Relaxed surfaces of ErGeSe3 (R-3)

Miller indices refer to the conventional cell with roughly a = 6.7 Å, c = 19.6 Å. A slab's termination, or an adsorbate's site, needn't be the most stable one. Unless it was free, the lattice is the bulk crystal's, which may come from another functional.

A (0001) slab (4 Er, 4 Ge and 12 Se atoms), relaxed in r2SCAN+rVV10:
20
Lattice="6.7759 0 0 -3.388 5.8681 0 0 0 25.5525" pbc="T T F"
Se 2.29 0.004 7.634
Se 5.627 1.981 7.634
Se 2.247 3.883 7.634
Ge 0 0 8.242
Er 3.388 1.956 9.414
Er 0 3.912 9.4
Ge 0 0 10.6
Se 1.145 1.991 11.188
Se -2.236 3.881 11.188
Se 1.091 5.864 11.188
Se 2.236 0.031 14.365
Se 5.631 1.921 14.365
Se 2.297 3.916 14.365
Ge 0 3.912 14.952
Er 3.388 1.956 16.138
Er 0 0 16.152
Ge 0 3.912 17.311
Se 4.529 0.029 17.919
Se 1.148 1.931 17.919
Se 4.486 3.908 17.919
